Relaxed structures: Pd(111) on Al2O3(11−20) (corundum structure)

The metal film is strained to fit the substrate, and the learned potential PET-MAD placed it. DFT then relaxed the substrate's upper half and the film's two nearest planes, with the rest of the film rigid.

The substrate's slab alone (32 Al and 48 O atoms), relaxed in r2SCAN+rVV10:
80
Lattice="-6.9858 0 0 -1.0413 -10.1879 0 0 0 28.5791" pbc="T T F"
O -2.269 -5.097 5.5
O -1.748 -0.003 5.5
O -5.045 -8.379 5.753
O -6.997 -6.903 5.753
O -4.524 -3.285 5.753
O -6.476 -1.809 5.753
Al -3.434 -8.861 6.387
Al -1.623 -6.426 6.388
Al -2.913 -3.767 6.387
Al -1.103 -1.332 6.388
Al -6.782 -8.582 6.475
Al -5.259 -6.702 6.476
Al -6.262 -3.488 6.475
Al -4.738 -1.608 6.476
O -1.558 -8.411 7.044
O -3.499 -6.872 7.046
O -1.038 -3.317 7.044
O -2.978 -1.778 7.046
O -5.76 -5.094 7.277
O -5.24 0 7.277
O -6.021 -7.641 7.971
O -5.501 -2.547 7.971
O -3.785 -9.427 8.097
O -1.271 -5.855 8.097
O -3.264 -4.333 8.097
O -0.75 -0.761 8.097
Al -5.447 -9.167 8.821
Al -1.98 -9.124 8.76
Al -3.076 -6.158 8.76
Al -6.594 -6.115 8.82
Al -4.927 -4.073 8.821
Al -1.46 -4.03 8.76
Al -2.555 -1.064 8.76
Al -6.073 -1.021 8.82
O -7.271 -9.407 9.521
O -4.769 -5.874 9.521
O -6.751 -4.314 9.521
O -4.249 -0.78 9.521
O -2.527 -7.641 9.713
O -2.007 -2.547 9.713
O -2.267 -5.094 10.282
O -1.747 0 10.282
O -5.031 -8.428 10.479
O -7.011 -6.854 10.479
O -4.51 -3.334 10.479
O -6.49 -1.76 10.479
Al -6.854 -8.664 11.158
Al -3.334 -8.706 11.224
Al -5.187 -6.618 11.157
Al -1.721 -6.577 11.224
Al -6.334 -3.57 11.158
Al -2.814 -3.612 11.224
Al -4.666 -1.524 11.157
Al -1.201 -1.483 11.224
O -1.532 -8.403 11.88
O -3.523 -6.88 11.88
O -1.011 -3.309 11.88
O -3.003 -1.786 11.88
O -5.76 -5.094 12.009
O -5.24 0 12.009
O -6.021 -7.641 12.713
O -5.5 -2.548 12.713
O -3.757 -9.419 12.938
O -1.299 -5.864 12.94
O -3.237 -4.325 12.938
O -0.778 -0.77 12.94
Al -5.519 -9.247 13.507
Al -6.522 -6.036 13.507
Al -4.998 -4.154 13.507
Al -6.001 -0.942 13.507
Al -1.883 -8.974 13.594
Al -3.172 -6.311 13.595
Al -1.363 -3.88 13.594
Al -2.651 -1.217 13.595
O -7.258 -9.453 14.23
O -4.782 -5.83 14.23
O -6.737 -4.359 14.23
O -4.262 -0.736 14.23
O -2.528 -7.642 14.48
O -2.007 -2.549 14.48

The strained film alone (44 Pd atoms), relaxed in r2SCAN+rVV10:
44
Lattice="-6.9858 0 0 -1.0413 -10.1879 0 0 0 28.5791" pbc="T T F"
Pd -6.19 -9.605 16.534
Pd -1.65 -8.679 16.534
Pd -4.095 -7.753 16.534
Pd -6.541 -6.827 16.534
Pd -2.001 -5.901 16.534
Pd -4.446 -4.975 16.534
Pd -6.892 -4.048 16.534
Pd -2.352 -3.122 16.534
Pd -4.797 -2.196 16.534
Pd -0.257 -1.27 16.534
Pd -2.703 -0.344 16.534
Pd -7.756 -10.042 18.814
Pd -3.216 -9.116 18.814
Pd -5.662 -8.189 18.814
Pd -1.122 -7.263 18.814
Pd -3.567 -6.337 18.814
Pd -6.013 -5.411 18.814
Pd -1.473 -4.485 18.814
Pd -3.918 -3.558 18.814
Pd -6.364 -2.632 18.814
Pd -1.824 -1.706 18.814
Pd -4.269 -0.78 18.814
Pd -4.771 -9.526 21.064
Pd -7.217 -8.6 21.064
Pd -2.677 -7.674 21.064
Pd -5.122 -6.748 21.064
Pd -7.568 -5.822 21.064
Pd -3.028 -4.896 21.064
Pd -5.474 -3.969 21.064
Pd -0.933 -3.043 21.064
Pd -3.379 -2.117 21.064
Pd -5.825 -1.191 21.064
Pd -1.284 -0.265 21.064
Pd -6.285 -9.835 23.311
Pd -1.744 -8.909 23.311
Pd -4.19 -7.983 23.311
Pd -6.636 -7.057 23.311
Pd -2.096 -6.13 23.311
Pd -4.541 -5.204 23.311
Pd -6.987 -4.278 23.311
Pd -2.447 -3.352 23.311
Pd -4.892 -2.426 23.311
Pd -0.352 -1.5 23.311
Pd -2.798 -0.573 23.311
